Relaxed structures: I4/m Hf5Te4(110) on Fm-3m TaN(100)

3 cells of Hf5Te4(110) on 9 of TaN(100), with [1-1-3] along [011]; the film is strained by +4.3% and −2.6% in the plane and −0.2% along its normal. The learned potential PET-MAD placed the film on the substrate, for up to three pairs of terminations. DFT then relaxed up to 6 Å on each side of the interface, with the rest of the substrate held and the rest of the film rigid, and the same atoms of each slab alone.

The interface (30 Hf, 54 N, 54 Ta and 24 Te atoms), relaxed in r2SCAN+rVV10:
162
Lattice="-9.3095 0 0 -3.1032 -9.3095 0 0 0 40.32" pbc="T T F"
N -9.587 -6.307 6.91
N -6.484 -6.307 6.91
N -3.381 -6.307 6.91
N -9.587 -3.204 6.91
N -6.484 -3.204 6.91
N -3.381 -3.204 6.91
N -6.484 -0.101 6.91
N -3.381 -0.101 6.91
N -0.277 -0.101 6.91
Ta -11.14 -7.862 7.271
Ta -8.037 -7.862 7.271
Ta -4.934 -7.862 7.271
Ta -8.037 -4.759 7.271
Ta -4.934 -4.759 7.271
Ta -1.831 -4.759 7.271
Ta -8.037 -1.655 7.271
Ta -4.934 -1.655 7.271
Ta -1.831 -1.655 7.271
Ta -9.547 -6.285 9.196
Ta -6.444 -6.285 9.196
Ta -3.341 -6.285 9.196
Ta -9.547 -3.182 9.196
Ta -6.444 -3.182 9.196
Ta -3.341 -3.182 9.196
Ta -6.444 -0.079 9.196
Ta -3.341 -0.079 9.196
Ta -0.238 -0.079 9.196
N -11.098 -7.833 9.448
N -7.995 -7.833 9.448
N -4.892 -7.833 9.448
N -7.995 -4.73 9.448
N -4.892 -4.73 9.448
N -1.789 -4.73 9.448
N -7.995 -1.627 9.448
N -4.892 -1.627 9.448
N -1.789 -1.627 9.448
N -9.61 -6.299 11.451
N -6.507 -6.299 11.451
N -3.404 -6.299 11.451
N -9.61 -3.196 11.451
N -6.507 -3.196 11.451
N -3.404 -3.196 11.451
N -6.507 -0.093 11.451
N -3.404 -0.093 11.451
N -0.301 -0.093 11.451
Ta -11.154 -7.848 11.662
Ta -8.05 -7.848 11.662
Ta -4.947 -7.848 11.662
Ta -8.05 -4.745 11.662
Ta -4.947 -4.745 11.662
Ta -1.844 -4.745 11.662
Ta -8.05 -1.641 11.662
Ta -4.947 -1.641 11.662
Ta -1.844 -1.641 11.662
Ta -9.303 -9.234 13.641
Ta -3.113 -9.229 13.625
Ta -9.381 -6.101 13.65
Ta -6.171 -6.121 13.631
Ta -3.148 -6.072 13.646
Ta -3.113 -3.052 13.628
Ta -9.324 -2.983 13.641
Ta -6.251 -2.983 13.64
Ta -6.282 -9.171 13.657
N -7.781 -4.567 13.813
N -1.609 -1.443 13.803
N -10.909 -7.672 13.878
N -4.655 -7.676 13.926
N -7.808 -7.61 13.851
N -1.569 -4.546 13.937
N -4.66 -1.483 13.912
N -7.775 -1.44 13.946
N -4.699 -4.533 13.964
N -3.289 -9.288 15.835
N -6.365 -9.247 15.89
N -9.479 -6.243 15.906
N -6.161 -6.089 15.876
N -6.374 -3.078 15.938
N -3.153 -3.078 15.898
N -9.341 -3.012 15.927
N -9.331 -9.2 15.95
Ta -7.795 -7.572 16.044
N -3.178 -6.162 15.977
Ta -7.848 -4.749 15.973
Ta -1.746 -1.483 15.971
Ta -11.035 -7.805 16.104
Ta -4.764 -1.553 16.133
Ta -4.748 -7.724 16.163
Ta -1.593 -4.612 16.15
Ta -4.71 -4.519 16.22
Ta -7.853 -1.406 16.152
N -7.784 -4.557 18.045
Ta -9.286 -9.283 18.097
Ta -12.353 -9.245 18.093
Ta -6.236 -9.113 18.076
Ta -6.321 -6.3 18.096
Ta -9.508 -5.973 18.083
Ta -9.457 -3.148 18.078
Ta -3.228 -2.965 18.084
Ta -6.226 -2.89 18.148
N -1.591 -1.455 18.05
N -7.993 -7.644 18.179
Ta -3.197 -5.959 18.178
N -10.875 -7.632 18.25
N -7.868 -1.524 18.402
N -4.614 -1.393 18.413
N -4.572 -7.679 18.466
N -1.75 -4.465 18.452
N -4.86 -4.54 18.56
Hf -7.966 -1.71 20.589
Hf -3.845 -8.035 20.678
Hf -5.84 -4.694 20.655
Te -6.693 -7.572 20.868
Te -8.744 -4.584 20.86
Te -1.552 -1.571 20.947
Te -10.398 -8.308 21.491
Te -3.124 -5.244 21.512
Te -5.208 -2.033 21.592
Hf -8.381 -6.655 22.932
Hf -10.444 -3.602 22.944
Hf -3.204 -0.365 22.947
Hf -5.23 -6.667 23.287
Hf -7.318 -3.541 23.306
Hf -9.371 -0.49 23.306
Hf -11.482 -6.759 23.753
Hf -4.239 -3.69 23.761
Hf -6.313 -0.504 23.763
Te -7.375 -8.168 25.132
Te -9.438 -5.094 25.135
Te -2.208 -1.98 25.087
Hf -4.589 -8.491 25.736
Hf -6.658 -5.388 25.736
Hf -8.727 -2.285 25.736
Te -11.029 -8.745 25.85
Te -3.788 -5.642 25.85
Te -5.857 -2.539 25.85
Te -5.699 -9.287 28.297
Te -7.767 -6.184 28.297
Te -9.836 -3.081 28.297
Hf -4.898 -6.445 28.412
Hf -6.967 -3.342 28.412
Hf -9.036 -0.239 28.412
Te -11.425 -6.762 29.093
Te -4.185 -3.659 29.093
Te -6.253 -0.556 29.093
Hf -7.335 -8.163 30.398
Hf -9.404 -5.059 30.398
Hf -2.163 -1.956 30.398
Hf -4.24 -8.253 30.769
Hf -6.309 -5.15 30.769
Hf -8.377 -2.047 30.769
Hf -10.453 -8.347 31.315
Hf -3.213 -5.244 31.315
Hf -5.281 -2.14 31.315
Te -8.478 -6.671 32.653
Te -1.238 -3.568 32.653
Te -3.306 -0.465 32.653
Hf -5.662 -6.976 32.945
Hf -7.731 -3.872 32.945
Hf -0.49 -0.769 32.945
Te -2.856 -7.289 33.389
Te -4.924 -4.186 33.389
Te -6.993 -1.083 33.389

The slab of Fm-3m TaN(100) alone (54 N and 54 Ta atoms), relaxed in r2SCAN+rVV10:
108
Lattice="-9.3095 0 0 -3.1032 -9.3095 0 0 0 25.6" pbc="T T F"
N -9.587 -6.307 7.026
N -6.484 -6.307 7.026
N -3.381 -6.307 7.026
N -9.587 -3.204 7.026
N -6.484 -3.204 7.026
N -3.381 -3.204 7.026
N -6.484 -0.101 7.026
N -3.381 -0.101 7.026
N -0.277 -0.101 7.026
Ta -11.14 -7.862 7.387
Ta -8.037 -7.862 7.387
Ta -4.934 -7.862 7.387
Ta -8.037 -4.759 7.387
Ta -4.934 -4.759 7.387
Ta -1.831 -4.759 7.387
Ta -8.037 -1.655 7.387
Ta -4.934 -1.655 7.387
Ta -1.831 -1.655 7.387
Ta -9.547 -6.285 9.312
Ta -6.444 -6.285 9.312
Ta -3.341 -6.285 9.312
Ta -9.547 -3.182 9.312
Ta -6.444 -3.182 9.312
Ta -3.341 -3.182 9.312
Ta -6.444 -0.079 9.312
Ta -3.341 -0.079 9.312
Ta -0.238 -0.079 9.312
N -11.098 -7.833 9.564
N -7.995 -7.833 9.564
N -4.892 -7.833 9.564
N -7.995 -4.73 9.564
N -4.892 -4.73 9.564
N -1.789 -4.73 9.564
N -7.995 -1.627 9.564
N -4.892 -1.627 9.564
N -1.789 -1.627 9.564
N -9.61 -6.299 11.567
N -6.507 -6.299 11.567
N -3.404 -6.299 11.567
N -9.61 -3.196 11.567
N -6.507 -3.196 11.567
N -3.404 -3.196 11.567
N -6.507 -0.093 11.567
N -3.404 -0.093 11.567
N -0.301 -0.093 11.567
Ta -11.154 -7.848 11.778
Ta -8.05 -7.848 11.778
Ta -4.947 -7.848 11.778
Ta -8.05 -4.745 11.778
Ta -4.947 -4.745 11.778
Ta -1.844 -4.745 11.778
Ta -8.05 -1.641 11.778
Ta -4.947 -1.641 11.778
Ta -1.844 -1.641 11.778
Ta -9.291 -9.208 13.745
Ta -6.191 -9.21 13.748
Ta -3.098 -9.206 13.747
Ta -9.304 -6.1 13.747
Ta -6.194 -6.104 13.746
Ta -3.084 -6.109 13.747
Ta -9.287 -3.004 13.745
Ta -6.197 -3.001 13.748
Ta -3.097 -3 13.747
N -10.848 -7.665 14.02
N -7.753 -7.659 14.02
N -4.647 -7.656 14.024
N -7.746 -4.559 14.023
N -4.646 -4.559 14.02
N -1.545 -4.55 14.021
N -4.646 -1.452 14.022
N -1.541 -1.458 14.018
N -7.751 -1.45 14.02
N -9.386 -9.285 16.005
N -6.282 -9.271 16.011
N -3.198 -9.291 16.009
N -9.403 -6.176 16.011
N -6.295 -6.186 16.007
N -3.167 -6.171 16.01
N -9.381 -3.066 16.008
N -6.286 -3.074 16.013
N -3.201 -3.086 16.003
Ta -10.943 -7.74 16.224
Ta -7.848 -7.722 16.223
Ta -4.725 -7.715 16.228
Ta -7.838 -4.626 16.228
Ta -4.742 -4.634 16.222
Ta -1.627 -4.603 16.225
Ta -7.837 -1.509 16.224
Ta -4.728 -1.518 16.227
Ta -1.645 -1.533 16.221
Ta -9.281 -9.203 18.143
Ta -6.183 -9.194 18.144
Ta -3.078 -9.19 18.144
Ta -9.285 -6.09 18.145
Ta -6.182 -6.098 18.145
Ta -3.084 -6.096 18.144
Ta -9.281 -3.003 18.144
Ta -6.186 -2.987 18.145
Ta -3.077 -2.988 18.142
N -10.848 -7.653 18.531
N -7.75 -7.655 18.535
N -4.645 -7.655 18.545
N -7.742 -4.553 18.542
N -1.545 -4.553 18.537
N -4.647 -4.55 18.528
N -7.753 -1.448 18.534
N -4.643 -1.448 18.54
N -1.537 -1.449 18.524

The strained slab of I4/m Hf5Te4(110) alone (30 Hf and 24 Te atoms), relaxed in r2SCAN+rVV10:
54
Lattice="-9.3095 0 0 -3.1032 -9.3095 0 0 0 25.92" pbc="T T F"
Te -6.461 -7.35 6.652
Te -8.529 -4.247 6.652
Te -1.289 -1.143 6.652
Hf -3.66 -7.662 7.091
Hf -5.728 -4.56 7.092
Hf -7.797 -1.456 7.091
Te -10.171 -7.971 7.398
Te -2.93 -4.867 7.398
Te -4.999 -1.765 7.398
Hf -8.197 -6.32 8.722
Hf -10.266 -3.216 8.722
Hf -3.025 -0.113 8.722
Hf -5.068 -6.372 9.267
Hf -7.137 -3.268 9.267
Hf -9.206 -0.165 9.266
Hf -11.261 -6.43 9.633
Hf -4.02 -3.326 9.633
Hf -6.089 -0.224 9.633
Te -7.183 -7.867 10.933
Te -9.251 -4.763 10.933
Te -2.01 -1.66 10.933
Hf -4.404 -8.18 11.623
Hf -6.473 -5.077 11.623
Hf -8.541 -1.973 11.623
Te -10.843 -8.434 11.738
Te -3.603 -5.331 11.738
Te -5.671 -2.228 11.738
Te -5.513 -8.976 14.184
Te -7.582 -5.873 14.184
Te -9.651 -2.77 14.184
Hf -11.954 -9.237 14.3
Hf -4.713 -6.134 14.3
Hf -6.782 -3.03 14.3
Te -11.24 -6.451 14.98
Te -3.999 -3.348 14.98
Te -6.068 -0.244 14.98
Hf -7.15 -7.851 16.285
Hf -9.219 -4.748 16.285
Hf -1.978 -1.645 16.285
Hf -4.054 -7.942 16.656
Hf -6.123 -4.839 16.656
Hf -8.192 -1.736 16.656
Hf -10.268 -8.035 17.202
Hf -3.027 -4.932 17.202
Hf -5.096 -1.829 17.202
Te -8.293 -6.36 18.54
Te -10.362 -3.257 18.54
Te -3.121 -0.154 18.54
Hf -5.477 -6.664 18.832
Hf -7.545 -3.561 18.832
Hf -0.305 -0.458 18.832
Te -2.67 -6.978 19.277
Te -4.739 -3.875 19.277
Te -6.808 -0.772 19.277
